Relaxed structures from a DFT study of an adatom of Sn on free-standing monolayer 2H-MoS2

They can include metastable forms and reference structures, such as a clean host or a free molecule. Learned potentials proposed many of the starting structures, and made any amorphous part.

A slab (Mo36S72Sn, charge +2), relaxed in r2SCAN+rVV10:
109
Lattice="19.0338 0 0 -9.5169 16.4837 0 0 0 19" pbc="T T F"
S 3.174 1.832 7.038
S 6.343 1.835 7.009
S 9.517 1.834 6.996
S 12.691 1.835 7.009
S 15.861 1.832 7.038
S -1.591 4.562 7.029
S 1.591 4.562 7.029
S 4.761 4.575 7.009
S 7.932 4.579 6.995
S 11.102 4.579 6.995
S 14.273 4.575 7.009
S -3.174 7.321 7.001
S 0 7.312 7.008
S 3.175 7.321 7.001
S 6.347 7.324 6.996
S 9.517 7.325 6.995
S 12.687 7.324 6.996
S -4.763 10.073 7.001
S -1.589 10.071 6.998
S 1.589 10.071 6.998
S 4.764 10.074 7.001
S 7.935 10.073 7.009
S 11.099 10.073 7.009
S -6.361 12.824 7.029
S -3.184 12.827 7.008
S 0 12.823 6.998
S 3.184 12.827 7.008
S 6.361 12.824 7.029
S 9.517 12.819 7.038
S -4.77 15.58 7.029
S -1.589 15.572 7.001
S 1.589 15.572 7.001
S 4.77 15.58 7.029
S 0 1.819 7.089
S -7.941 15.573 7.089
S 7.942 15.574 7.089
Mo 0 -0.001 8.65
Mo 3.193 0.022 8.612
Mo 6.353 0.005 8.57
Mo 9.517 0.004 8.556
Mo 12.681 0.005 8.57
Mo 15.842 0.022 8.612
Mo 1.616 2.753 8.612
Mo 4.773 2.755 8.582
Mo 7.936 2.751 8.557
Mo 11.098 2.751 8.557
Mo 14.261 2.755 8.582
Mo 17.418 2.753 8.612
Mo 0 5.488 8.579
Mo 3.181 5.499 8.57
Mo 6.351 5.496 8.557
Mo 9.517 5.494 8.552
Mo 12.683 5.496 8.557
Mo 15.853 5.499 8.57
Mo -1.588 8.24 8.557
Mo 1.589 8.24 8.557
Mo 4.762 8.239 8.556
Mo 7.932 8.235 8.557
Mo 11.102 8.235 8.557
Mo 14.272 8.239 8.556
Mo -3.175 10.988 8.557
Mo 0 10.989 8.552
Mo 3.175 10.988 8.557
Mo 6.345 10.979 8.57
Mo 9.517 10.973 8.582
Mo 12.689 10.979 8.57
Mo -4.763 13.739 8.578
Mo -1.586 13.739 8.557
Mo 1.587 13.739 8.557
Mo 4.763 13.739 8.579
Mo 7.941 13.707 8.612
Mo 11.094 13.707 8.612
S 6.368 1.838 10.127
S 9.517 1.834 10.114
S 12.666 1.838 10.127
S -1.604 4.609 10.141
S 1.604 4.609 10.141
S 4.777 4.595 10.127
S 7.938 4.582 10.113
S 11.097 4.582 10.113
S 14.258 4.595 10.127
S -3.177 7.336 10.117
S 0 7.334 10.119
S 3.178 7.336 10.118
S 6.348 7.324 10.114
S 9.517 7.318 10.113
S 12.687 7.324 10.114
S 7.925 10.049 10.127
S 11.109 10.049 10.127
S -4.752 10.063 10.117
S -1.584 10.074 10.111
S 1.585 10.074 10.111
S 4.753 10.064 10.118
S -6.327 12.79 10.141
S -3.165 12.816 10.119
S 0 12.819 10.111
S 3.165 12.816 10.119
S 6.328 12.79 10.141
S -4.723 15.568 10.141
S -1.575 15.567 10.117
S 1.575 15.567 10.117
S 4.724 15.568 10.141
S 0 1.903 10.185
S 3.215 1.855 10.165
S 15.819 1.855 10.165
S 9.517 12.772 10.165
S -7.868 15.531 10.184
S 7.868 15.531 10.184
Sn 0 -0.001 12.005

A slab (Mo36S72Sn, net moment 2 μB), relaxed in r2SCAN+rVV10:
109
Lattice="19.0338 0 0 -9.5169 16.4837 0 0 0 19" pbc="T T F"
S 0.004 1.842 6.688
S 3.174 1.832 6.7
S 6.346 1.831 6.702
S 9.517 1.831 6.701
S 12.689 1.832 6.7
S 15.86 1.842 6.688
S -1.586 4.58 6.702
S 1.588 4.582 6.701
S 4.759 4.579 6.702
S 7.931 4.578 6.702
S 11.103 4.579 6.701
S 14.275 4.582 6.701
S -3.171 7.327 6.704
S 0 7.327 6.704
S 3.172 7.327 6.704
S 6.345 7.325 6.701
S 9.518 7.325 6.701
S 12.69 7.327 6.703
S -4.757 10.073 6.704
S -1.585 10.073 6.706
S 1.586 10.073 6.704
S 4.757 10.071 6.701
S 7.931 10.072 6.7
S 11.106 10.071 6.701
S -6.342 12.82 6.702
S -3.171 12.82 6.704
S 0 12.82 6.704
S 3.172 12.82 6.702
S 6.338 12.813 6.688
S 9.525 12.812 6.688
S -7.919 15.565 6.688
S -4.755 15.567 6.702
S -1.586 15.567 6.704
S 1.584 15.567 6.701
S 4.749 15.565 6.689
S 7.932 15.568 6.701
Mo 0.023 0.012 8.237
Mo 15.841 0.013 8.237
Mo 7.931 13.711 8.237
Mo 3.174 -0.001 8.255
Mo 6.346 0 8.258
Mo 9.517 0 8.258
Mo -1.585 2.743 8.253
Mo 1.586 2.749 8.255
Mo 4.76 2.748 8.257
Mo 7.931 2.747 8.258
Mo 11.103 2.747 8.256
Mo 14.277 2.75 8.254
Mo -3.172 5.495 8.258
Mo 0.001 5.495 8.258
Mo 3.174 5.495 8.258
Mo 6.345 5.494 8.258
Mo 9.518 5.494 8.257
Mo 12.689 5.495 8.258
Mo -4.758 8.242 8.26
Mo -1.586 8.242 8.261
Mo 1.586 8.242 8.26
Mo 4.76 8.241 8.258
Mo 7.931 8.241 8.256
Mo 11.103 8.241 8.258
Mo -6.345 10.989 8.258
Mo -3.172 10.989 8.261
Mo 0.001 10.989 8.261
Mo 3.173 10.989 8.258
Mo 6.343 10.989 8.254
Mo 9.519 10.988 8.254
Mo -7.934 13.739 8.253
Mo -4.757 13.737 8.259
Mo -1.585 13.736 8.26
Mo 1.587 13.737 8.259
Mo 4.764 13.739 8.252
Mo 3.172 16.482 8.254
S 0.002 1.827 9.811
S 3.173 1.832 9.812
S 6.345 1.832 9.814
S 9.518 1.832 9.814
S 12.69 1.832 9.811
S 15.861 1.827 9.81
S -1.586 4.574 9.812
S 1.587 4.578 9.814
S 4.76 4.578 9.814
S 7.931 4.578 9.813
S 11.103 4.578 9.813
S 14.275 4.578 9.813
S -3.172 7.325 9.816
S 0.001 7.325 9.816
S 3.174 7.326 9.815
S 6.346 7.326 9.813
S 9.517 7.326 9.813
S 12.689 7.326 9.814
S -4.759 10.074 9.816
S -1.585 10.073 9.817
S 1.588 10.074 9.816
S 4.76 10.074 9.813
S 7.931 10.073 9.811
S 11.102 10.073 9.813
S -6.348 12.823 9.812
S -3.172 12.821 9.816
S 0.002 12.821 9.816
S 3.178 12.824 9.812
S 6.35 12.822 9.81
S 9.513 12.821 9.81
S -7.933 15.571 9.811
S -4.758 15.569 9.813
S -1.585 15.569 9.815
S 1.588 15.569 9.813
S 4.763 15.571 9.81
S 7.931 15.567 9.793
Sn 7.909 15.579 12.312

A slab (Mo36S72Sn), relaxed in r2SCAN+rVV10:
109
Lattice="19.0338 0 0 -9.5169 16.4837 0 0 0 19" pbc="T T F"
S 0.002 1.834 6.944
S 3.167 1.835 6.927
S 6.342 1.833 6.919
S 9.513 1.832 6.912
S 12.685 1.832 6.908
S 15.845 1.841 6.875
S -1.587 4.58 6.915
S 1.592 4.574 6.931
S 4.757 4.579 6.926
S 7.928 4.58 6.917
S 11.099 4.581 6.91
S 14.273 4.581 6.908
S -3.171 7.328 6.914
S 0.003 7.319 6.926
S 3.173 7.325 6.926
S 6.343 7.327 6.923
S 9.514 7.328 6.917
S 12.687 7.329 6.912
S -4.759 10.074 6.915
S -1.583 10.072 6.918
S 1.589 10.072 6.924
S 4.759 10.073 6.926
S 7.93 10.074 6.926
S 11.1 10.075 6.919
S -6.346 12.819 6.916
S -3.171 12.82 6.915
S 0.003 12.819 6.918
S 3.179 12.821 6.926
S 6.352 12.818 6.931
S 9.511 12.823 6.927
S -7.926 15.565 6.903
S -4.758 15.57 6.916
S -1.587 15.567 6.915
S 1.585 15.565 6.913
S 4.757 15.568 6.915
S 7.93 15.564 6.944
Mo 6.345 0.001 8.472
Mo 9.517 0 8.469
Mo 12.685 0.003 8.467
Mo 15.85 0.054 8.455
Mo 4.761 2.746 8.481
Mo 7.93 2.748 8.472
Mo 11.1 2.75 8.465
Mo 14.278 2.746 8.463
Mo 17.395 2.73 8.455
Mo 1.603 2.754 8.494
Mo 0.005 5.486 8.481
Mo 3.175 5.496 8.485
Mo 6.346 5.495 8.478
Mo 9.516 5.495 8.471
Mo 12.685 5.496 8.465
Mo 15.857 5.497 8.467
Mo -4.759 8.242 8.47
Mo -1.587 8.241 8.475
Mo 1.586 8.241 8.481
Mo 4.759 8.241 8.481
Mo 7.931 8.241 8.478
Mo 11.102 8.242 8.472
Mo -6.345 10.988 8.473
Mo -3.172 10.989 8.472
Mo 0.001 10.989 8.476
Mo 3.173 10.989 8.481
Mo 6.344 10.986 8.485
Mo 9.519 10.988 8.481
Mo -7.926 13.741 8.475
Mo -4.757 13.736 8.471
Mo -1.586 13.736 8.471
Mo 1.586 13.738 8.475
Mo 4.768 13.736 8.481
Mo 7.933 13.718 8.494
Mo -9.486 16.466 8.48
Mo -6.347 16.477 8.475
S 3.183 1.825 10.042
S 6.35 1.829 10.031
S 9.519 1.833 10.024
S 12.686 1.835 10.022
S -1.602 4.564 10.019
S 1.593 4.588 10.045
S 4.764 4.579 10.038
S 7.935 4.578 10.03
S 11.103 4.578 10.023
S 14.271 4.579 10.022
S -3.176 7.324 10.027
S -0.004 7.322 10.033
S 3.173 7.33 10.039
S 6.347 7.325 10.035
S 9.52 7.323 10.03
S 12.689 7.324 10.024
S -4.758 10.072 10.027
S -1.588 10.073 10.03
S 1.584 10.075 10.036
S 4.756 10.07 10.039
S 7.933 10.068 10.038
S 11.108 10.07 10.031
S -6.339 12.819 10.031
S -3.172 12.82 10.027
S -0.001 12.822 10.03
S 3.174 12.826 10.033
S 6.34 12.81 10.045
S 9.528 12.815 10.042
S -7.919 15.561 10.041
S -4.754 15.564 10.031
S -1.585 15.568 10.027
S 1.586 15.572 10.027
S 4.763 15.589 10.019
S -0.019 1.828 10.068
S 15.862 1.831 10.052
S 7.924 15.587 10.068
Sn 18.257 0.448 12.125

A slab (Mo36S72Sn, charge +1, net moment 1 μB), relaxed in r2SCAN+rVV10:
109
Lattice="19.0338 0 0 -9.5169 16.4837 0 0 0 19" pbc="T T F"
S 0.005 1.833 6.911
S 3.171 1.838 6.886
S 6.343 1.834 6.873
S 9.514 1.833 6.867
S 12.686 1.833 6.871
S 15.855 1.835 6.875
S -1.587 4.577 6.882
S 1.592 4.571 6.89
S 4.759 4.579 6.879
S 7.929 4.58 6.869
S 11.1 4.581 6.866
S 14.272 4.581 6.87
S -3.172 7.326 6.871
S 0.003 7.319 6.878
S 3.174 7.324 6.878
S 6.345 7.326 6.874
S 9.514 7.327 6.869
S 12.687 7.327 6.867
S -4.76 10.073 6.868
S -1.584 10.071 6.87
S 1.59 10.071 6.874
S 4.762 10.073 6.878
S 7.93 10.073 6.879
S 11.1 10.073 6.873
S -6.349 12.82 6.873
S -3.173 12.821 6.868
S 0.003 12.82 6.87
S 3.18 12.822 6.879
S 6.354 12.819 6.89
S 9.511 12.818 6.886
S -7.932 15.568 6.88
S -4.76 15.571 6.873
S -1.587 15.569 6.868
S 1.586 15.568 6.871
S 4.76 15.569 6.882
S 7.931 15.563 6.911
Mo 3.176 0.001 8.437
Mo 6.347 0.002 8.427
Mo 9.516 0.001 8.425
Mo 12.684 0.003 8.431
Mo 15.846 0.02 8.442
Mo 4.765 2.749 8.438
Mo 7.932 2.749 8.426
Mo 11.098 2.75 8.424
Mo 14.265 2.753 8.431
Mo 17.422 2.75 8.442
Mo 0.002 5.49 8.44
Mo 3.177 5.497 8.44
Mo 6.347 5.495 8.431
Mo 9.516 5.495 8.425
Mo 12.684 5.497 8.424
Mo 15.856 5.498 8.431
Mo -4.76 8.242 8.425
Mo -1.587 8.24 8.428
Mo 1.588 8.24 8.433
Mo 4.761 8.24 8.433
Mo 7.931 8.239 8.431
Mo 11.102 8.24 8.426
Mo -3.172 10.988 8.424
Mo 0.001 10.988 8.427
Mo 3.174 10.988 8.433
Mo 6.345 10.984 8.44
Mo 9.519 10.982 8.438
Mo 12.689 10.986 8.428
Mo -7.93 13.732 8.437
Mo -4.758 13.736 8.427
Mo -1.586 13.737 8.424
Mo 1.587 13.737 8.429
Mo 4.763 13.737 8.441
Mo -9.5 16.474 8.449
Mo 1.607 2.752 8.459
Mo 7.936 13.716 8.459
S -0.012 1.846 10.009
S 3.195 1.83 10.002
S 6.355 1.831 9.987
S 9.516 1.833 9.981
S 12.676 1.837 9.985
S 15.839 1.844 10
S -1.598 4.588 9.993
S 1.596 4.594 10.002
S 4.768 4.583 9.993
S 7.934 4.579 9.984
S 11.1 4.581 9.981
S 14.264 4.587 9.985
S -3.177 7.331 9.984
S -0.001 7.329 9.989
S 3.175 7.331 9.991
S 6.347 7.324 9.988
S 9.519 7.323 9.984
S 12.688 7.326 9.981
S -4.757 10.072 9.982
S -1.587 10.074 9.982
S 1.585 10.074 9.987
S 4.756 10.068 9.991
S 7.932 10.063 9.993
S 11.109 10.065 9.987
S -6.338 12.814 9.986
S -3.171 12.82 9.981
S -0.001 12.821 9.982
S 3.169 12.82 9.989
S 6.336 12.804 10.002
S 9.529 12.801 10.002
S -7.91 15.556 9.997
S -4.749 15.565 9.986
S -1.584 15.567 9.982
S 1.58 15.569 9.984
S 4.745 15.574 9.993
S 7.912 15.572 10.009
Sn 18.352 0.393 12.134

A slab (Mo36S72Sn, charge +2), relaxed in HSE06:
109
Lattice="18.902 0 0 -9.451 16.3696 0 0 0 19" pbc="T T F"
S 3.15 1.818 7.04
S 6.297 1.822 7.006
S 9.451 1.821 6.991
S 12.605 1.822 7.006
S 15.753 1.818 7.04
S -1.579 4.529 7.029
S 1.58 4.529 7.029
S 4.727 4.543 7.006
S 7.876 4.547 6.989
S 11.026 4.547 6.989
S 14.176 4.543 7.006
S -3.152 7.27 6.997
S 0 7.26 7.004
S 3.152 7.27 6.997
S 6.303 7.274 6.991
S 9.451 7.275 6.989
S 12.6 7.274 6.991
S -4.731 10.005 6.997
S -1.578 10.002 6.992
S 1.578 10.002 6.992
S 4.731 10.005 6.997
S 7.88 10.005 7.006
S 11.022 10.005 7.006
S -6.318 12.738 7.029
S -3.163 12.739 7.004
S 0 12.735 6.992
S 3.164 12.739 7.004
S 6.319 12.737 7.029
S 9.451 12.733 7.04
S -4.739 15.473 7.029
S -1.579 15.464 6.997
S 1.579 15.464 6.997
S 4.74 15.473 7.03
S 0 1.804 7.095
S -7.889 15.468 7.095
S 7.889 15.468 7.094
Mo 9.451 0.003 8.542
Mo 7.88 2.732 8.543
Mo 11.022 2.732 8.543
Mo 6.307 5.458 8.543
Mo 9.451 5.456 8.537
Mo 12.596 5.458 8.543
Mo -1.577 8.183 8.544
Mo 1.577 8.183 8.544
Mo 4.729 8.183 8.542
Mo 7.877 8.179 8.543
Mo 11.025 8.179 8.543
Mo 14.174 8.183 8.542
Mo -3.152 10.912 8.544
Mo 0 10.913 8.538
Mo 3.153 10.912 8.544
Mo -1.576 13.644 8.544
Mo 1.576 13.644 8.544
Mo 3.17 0.022 8.607
Mo 6.309 0.004 8.559
Mo 12.594 0.004 8.559
Mo 15.732 0.022 8.607
Mo 1.604 2.734 8.607
Mo 4.739 2.736 8.571
Mo 14.163 2.736 8.571
Mo 17.298 2.734 8.607
Mo 0 5.451 8.569
Mo 3.159 5.461 8.559
Mo 15.744 5.461 8.559
Mo 6.301 10.904 8.559
Mo 9.451 10.898 8.571
Mo 12.602 10.904 8.559
Mo -4.73 13.644 8.569
Mo 4.73 13.644 8.569
Mo 7.885 13.614 8.607
Mo 11.017 13.613 8.607
Mo 0 0 8.651
S 3.196 1.845 10.149
S 6.326 1.826 10.106
S 9.451 1.822 10.091
S 12.576 1.826 10.106
S 15.706 1.845 10.149
S -1.593 4.58 10.124
S 1.594 4.58 10.124
S 4.745 4.565 10.106
S 7.883 4.551 10.09
S 11.02 4.551 10.09
S 14.158 4.565 10.106
S -3.155 7.286 10.096
S 0 7.286 10.098
S 3.156 7.287 10.096
S 6.304 7.274 10.091
S 9.451 7.267 10.09
S 12.599 7.274 10.091
S -4.718 9.993 10.096
S -1.573 10.005 10.089
S 1.574 10.005 10.089
S 4.719 9.994 10.096
S 7.87 9.978 10.106
S 11.033 9.978 10.106
S -6.281 12.7 10.124
S -3.141 12.727 10.098
S 0 12.73 10.089
S 3.141 12.727 10.098
S 6.281 12.7 10.124
S 9.451 12.68 10.149
S -4.688 15.459 10.124
S -1.563 15.459 10.096
S 1.563 15.459 10.096
S 4.688 15.459 10.124
S 0 1.892 10.173
S -7.812 15.423 10.173
S 7.812 15.423 10.173
Sn 0 0 12.011

A slab (Mo36S72Sn, charge +1, net moment 1 μB), relaxed in HSE06:
109
Lattice="18.902 0 0 -9.451 16.3696 0 0 0 19" pbc="T T F"
S 9.449 1.82 6.848
S 11.023 4.549 6.847
S 12.599 7.277 6.848
S -4.726 10.003 6.848
S -3.15 12.732 6.848
S -1.575 15.461 6.848
S 0.006 1.821 6.896
S 3.148 1.827 6.871
S 6.299 1.823 6.854
S 12.599 1.82 6.853
S 15.747 1.822 6.861
S -1.575 4.544 6.866
S 1.581 4.539 6.876
S 4.725 4.548 6.863
S 7.873 4.549 6.851
S 14.175 4.549 6.853
S -3.149 7.274 6.852
S 0.004 7.267 6.862
S 3.153 7.273 6.863
S 6.301 7.276 6.858
S 9.448 7.277 6.851
S -1.572 10.001 6.851
S 1.58 10.001 6.858
S 4.729 10.003 6.863
S 7.875 10.004 6.863
S 11.022 10.004 6.854
S -6.305 12.731 6.854
S 0.004 12.731 6.851
S 3.159 12.733 6.863
S 6.311 12.731 6.877
S 9.443 12.73 6.871
S -7.877 15.461 6.865
S -4.727 15.464 6.854
S 1.577 15.46 6.852
S 4.729 15.461 6.867
S 7.877 15.454 6.897
Mo 3.155 0.001 8.411
Mo 6.303 0.001 8.4
Mo 9.45 0.001 8.397
Mo 12.597 0.002 8.406
Mo 15.738 0.018 8.42
Mo 1.594 2.732 8.438
Mo 4.732 2.73 8.413
Mo 7.877 2.73 8.399
Mo 11.022 2.731 8.397
Mo 14.167 2.734 8.406
Mo 17.304 2.731 8.419
Mo 0.002 5.452 8.417
Mo 3.155 5.459 8.417
Mo 6.303 5.457 8.406
Mo 9.45 5.457 8.398
Mo 12.597 5.459 8.397
Mo 15.747 5.46 8.405
Mo -4.727 8.185 8.397
Mo -1.575 8.183 8.402
Mo 1.577 8.184 8.409
Mo 4.728 8.183 8.41
Mo 7.877 8.182 8.406
Mo 11.026 8.183 8.399
Mo -6.3 10.91 8.4
Mo -3.15 10.912 8.396
Mo 0.002 10.912 8.401
Mo 3.152 10.912 8.409
Mo 6.301 10.908 8.418
Mo 9.453 10.907 8.413
Mo -7.874 13.637 8.411
Mo -4.725 13.641 8.399
Mo -1.574 13.641 8.396
Mo 1.576 13.642 8.403
Mo 4.73 13.642 8.418
Mo 7.882 13.623 8.438
Mo -9.435 16.361 8.426
S 9.45 1.819 9.946
S 7.881 4.546 9.95
S 11.023 4.549 9.946
S -3.155 7.281 9.949
S 9.454 7.272 9.95
S 12.6 7.276 9.946
S -4.723 10.002 9.945
S -1.576 10.005 9.947
S -3.148 12.731 9.944
S -0.002 12.732 9.947
S -1.573 15.459 9.945
S 1.568 15.461 9.95
S -0.014 1.828 9.977
S 3.175 1.816 9.969
S 6.312 1.817 9.952
S 12.588 1.824 9.951
S 15.729 1.833 9.967
S -1.587 4.558 9.961
S 1.585 4.563 9.971
S 4.736 4.55 9.961
S 14.165 4.556 9.951
S -0.002 7.279 9.957
S 3.154 7.281 9.96
S 6.305 7.273 9.956
S 1.573 10.005 9.954
S 4.722 9.998 9.96
S 7.879 9.993 9.961
S 11.034 9.995 9.952
S -6.291 12.724 9.951
S 3.146 12.732 9.957
S 6.292 12.715 9.972
S 9.466 12.712 9.97
S -7.853 15.447 9.963
S -4.715 15.456 9.95
S 4.71 15.465 9.961
S 7.861 15.468 9.979
Sn 18.19 0.412 12.153

A slab (Mo36S72Sn, net moment 2 μB), relaxed in HSE06:
109
Lattice="18.902 0 0 -9.451 16.3696 0 0 0 19" pbc="T T F"
S 0.002 1.827 6.681
S 3.151 1.819 6.688
S 6.301 1.819 6.688
S 9.451 1.819 6.688
S 12.601 1.819 6.688
S 15.749 1.827 6.681
S -1.575 4.547 6.69
S 1.576 4.549 6.689
S 4.725 4.548 6.688
S 7.876 4.547 6.688
S 11.026 4.548 6.688
S 14.176 4.549 6.688
S -3.15 7.276 6.69
S 0 7.276 6.69
S 3.15 7.276 6.689
S 6.3 7.275 6.688
S 9.451 7.275 6.688
S 12.602 7.276 6.689
S -4.725 10.004 6.69
S -1.575 10.004 6.691
S 1.575 10.004 6.69
S 4.724 10.002 6.688
S 7.876 10.003 6.688
S 11.028 10.002 6.688
S -6.3 12.732 6.69
S -3.15 12.731 6.69
S 0 12.731 6.69
S 3.15 12.732 6.69
S 6.295 12.726 6.68
S 9.457 12.726 6.68
S -7.868 15.458 6.681
S -4.724 15.459 6.688
S -1.575 15.459 6.689
S 1.573 15.459 6.688
S 4.718 15.458 6.681
S 7.876 15.46 6.695
Mo 0.019 0.011 8.225
Mo 3.152 -0.001 8.235
Mo 6.301 0 8.236
Mo 9.45 0 8.236
Mo 12.6 -0.001 8.235
Mo 15.732 0.011 8.225
Mo 1.575 2.73 8.235
Mo 4.726 2.729 8.235
Mo 7.876 2.728 8.235
Mo 11.025 2.729 8.235
Mo 14.177 2.73 8.235
Mo 17.327 2.725 8.235
Mo -3.151 5.457 8.237
Mo 0.001 5.457 8.237
Mo 3.151 5.457 8.236
Mo 6.301 5.457 8.235
Mo 9.451 5.457 8.235
Mo 12.601 5.457 8.236
Mo -4.725 8.185 8.238
Mo -1.575 8.185 8.239
Mo 1.575 8.185 8.238
Mo 4.725 8.184 8.236
Mo 7.876 8.184 8.235
Mo 11.026 8.184 8.236
Mo -6.301 10.913 8.237
Mo -3.15 10.913 8.239
Mo 0 10.913 8.239
Mo 3.15 10.913 8.237
Mo 6.299 10.913 8.235
Mo 9.453 10.912 8.235
Mo -4.725 13.642 8.237
Mo -1.575 13.641 8.238
Mo 1.575 13.642 8.237
Mo 4.729 13.643 8.235
Mo 7.876 13.619 8.225
Mo 11.023 13.643 8.235
S 0.002 1.816 9.784
S 3.152 1.82 9.783
S 6.301 1.82 9.783
S 9.451 1.82 9.783
S 12.6 1.82 9.783
S 15.749 1.817 9.784
S -1.575 4.544 9.783
S 1.576 4.547 9.784
S 4.726 4.547 9.783
S 7.876 4.547 9.783
S 11.025 4.547 9.783
S 14.176 4.547 9.784
S -3.15 7.275 9.786
S 0 7.275 9.786
S 3.151 7.275 9.785
S 6.301 7.275 9.783
S 9.451 7.275 9.783
S 12.601 7.275 9.785
S -4.726 10.004 9.786
S -1.575 10.004 9.786
S 1.576 10.004 9.786
S 4.726 10.003 9.784
S 7.876 10.002 9.783
S 11.026 10.003 9.784
S -6.303 12.733 9.783
S -3.151 12.732 9.786
S 0 12.732 9.786
S 3.153 12.733 9.783
S 6.304 12.731 9.784
S 9.448 12.731 9.784
S -7.877 15.463 9.784
S -4.725 15.461 9.784
S -1.575 15.461 9.785
S 1.574 15.461 9.784
S 4.726 15.463 9.784
S 7.876 15.46 9.777
Sn 7.873 15.466 12.32

A slab (Mo36S72Sn), relaxed in HSE06:
109
Lattice="18.902 0 0 -9.451 16.3696 0 0 0 19" pbc="T T F"
S 0.004 1.823 6.931
S 3.144 1.825 6.919
S 6.298 1.821 6.91
S 9.448 1.819 6.905
S 12.597 1.819 6.9
S 15.736 1.828 6.867
S -1.575 4.548 6.908
S 1.581 4.542 6.925
S 4.724 4.548 6.918
S 7.873 4.549 6.909
S 11.022 4.55 6.903
S 14.174 4.551 6.9
S -3.148 7.278 6.906
S 0.003 7.269 6.918
S 3.151 7.274 6.92
S 6.299 7.276 6.916
S 9.448 7.277 6.91
S 12.6 7.278 6.905
S -4.725 10.004 6.907
S -1.571 10.002 6.911
S 1.578 10.002 6.917
S 4.726 10.004 6.92
S 7.875 10.005 6.918
S 11.023 10.005 6.91
S -6.301 12.729 6.906
S -3.148 12.73 6.906
S 0.003 12.73 6.911
S 3.157 12.732 6.918
S 6.308 12.73 6.925
S 9.443 12.734 6.919
S -7.866 15.455 6.889
S -4.723 15.462 6.906
S -1.575 15.459 6.907
S 1.574 15.457 6.906
S 4.725 15.459 6.907
S 7.874 15.455 6.931
Mo 15.743 0.052 8.436
Mo 11.024 2.731 8.449
Mo 14.179 2.727 8.446
Mo 17.277 2.71 8.436
Mo 12.598 5.458 8.449
Mo 6.302 0 8.455
Mo 9.451 0 8.453
Mo 12.597 0.002 8.45
Mo 1.589 2.734 8.48
Mo 4.727 2.727 8.465
Mo 7.876 2.729 8.456
Mo 0.005 5.449 8.465
Mo 3.153 5.458 8.47
Mo 6.302 5.456 8.462
Mo 9.45 5.457 8.455
Mo 15.748 5.459 8.451
Mo -4.725 8.185 8.454
Mo -1.576 8.183 8.459
Mo 1.575 8.184 8.466
Mo 4.726 8.184 8.466
Mo 7.876 8.184 8.462
Mo 11.026 8.185 8.456
Mo -6.3 10.912 8.455
Mo -3.149 10.913 8.456
Mo 0.001 10.912 8.461
Mo 3.151 10.913 8.466
Mo 6.301 10.911 8.47
Mo 9.453 10.912 8.465
Mo -7.871 13.646 8.456
Mo -4.723 13.64 8.453
Mo -1.574 13.641 8.455
Mo 1.576 13.643 8.459
Mo 4.735 13.641 8.465
Mo 7.878 13.626 8.48
Mo -9.415 16.349 8.456
Mo -6.302 16.363 8.456
S -0.019 1.804 10.04
S 3.161 1.811 10.016
S 6.306 1.816 10.006
S 9.453 1.82 10
S 12.599 1.822 9.996
S 15.754 1.818 10.024
S -1.591 4.53 9.993
S 4.731 4.546 10.014
S 7.88 4.546 10.005
S 11.027 4.547 9.999
S 14.173 4.547 9.996
S 1.581 4.556 10.022
S -3.153 7.273 10.003
S -0.004 7.271 10.01
S 3.152 7.279 10.015
S 6.304 7.274 10.011
S 9.454 7.273 10.005
S 12.602 7.273 10
S -4.725 10.003 10.002
S -1.577 10.003 10.006
S 1.573 10.005 10.013
S 4.723 10.001 10.015
S 7.879 9.999 10.014
S 11.031 10.001 10.006
S -6.295 12.731 10.003
S -3.15 12.732 10.002
S 0 12.734 10.006
S 3.152 12.738 10.01
S 6.296 12.722 10.021
S 9.463 12.727 10.016
S -7.865 15.454 10.012
S -4.722 15.456 10.003
S -1.574 15.46 10.002
S 1.576 15.464 10.003
S 4.732 15.482 9.992
S 7.879 15.484 10.04
Sn 18.106 0.46 12.133
